Relaxed surfaces of Ir2AlO6 (Cmmm)

Miller indices refer to the conventional cell with roughly a = 6.2 Å, b = 18.9 Å, c = 3.0 Å. A slab's termination, or an adsorbate's site, needn't be the most stable one. Unless it was free, the lattice is the bulk crystal's, which may come from another functional.

A (010) slab (8 Al, 16 Ir and 48 O atoms, net moment 1.3 μB), relaxed in r2SCAN:
72
Lattice="6.1477 0 0 0 6.2715 0 0 0 32.6002" pbc="T T F"
O 1.538 0 7.129
O 4.61 0 7.129
Ir 0 0 8.296
Ir 3.074 0 8.296
O 0 1.985 8.317
O 3.074 1.986 8.315
O 0 4.287 8.317
O 3.074 4.286 8.315
Al 1.538 3.136 8.565
Al 4.609 3.136 8.565
O 1.537 0 9.559
O 4.611 0 9.559
O 1.537 3.136 10.368
O 4.61 3.136 10.368
Ir 1.537 0 11.533
Ir 4.611 0 11.533
O 0 1.226 11.56
O 3.074 1.226 11.56
Ir 0 3.136 11.621
Ir 3.074 3.136 11.621
O 0 5.045 11.56
O 3.074 5.045 11.56
O 1.537 3.136 12.86
O 4.61 3.136 12.86
O 1.537 0 13.51
O 4.611 0 13.51
Ir 0 0 14.741
Ir 3.074 0 14.742
O 0 1.941 14.738
O 3.074 1.942 14.741
Al 1.538 3.136 14.744
Al 4.609 3.136 14.744
O 0 4.33 14.738
O 3.074 4.329 14.741
O 1.537 0 15.968
O 4.611 0 15.968
O 1.537 3.136 16.632
O 4.611 3.136 16.632
Al 1.538 0 17.856
Al 4.609 0 17.856
O 0 1.194 17.862
O 3.074 1.194 17.86
Ir 0 3.136 17.859
Ir 3.074 3.136 17.859
O 0 5.077 17.862
O 3.074 5.078 17.86
O 1.537 3.136 19.09
O 4.611 3.136 19.09
O 1.537 0 19.74
O 4.61 0 19.74
Ir 0 0 20.979
Ir 3.074 0 20.979
O 0 1.91 21.04
O 3.074 1.91 21.041
O 0 4.362 21.04
O 3.074 4.362 21.041
Ir 1.537 3.136 21.068
Ir 4.611 3.136 21.068
O 1.537 0 22.232
O 4.61 0 22.232
O 1.537 3.136 23.041
O 4.611 3.136 23.041
Al 1.538 0 24.036
Al 4.609 0 24.036
O 0 1.151 24.283
O 3.074 1.15 24.285
Ir 0 3.136 24.304
Ir 3.074 3.136 24.304
O 0 5.121 24.283
O 3.074 5.121 24.285
O 1.538 3.136 25.471
O 4.61 3.136 25.471
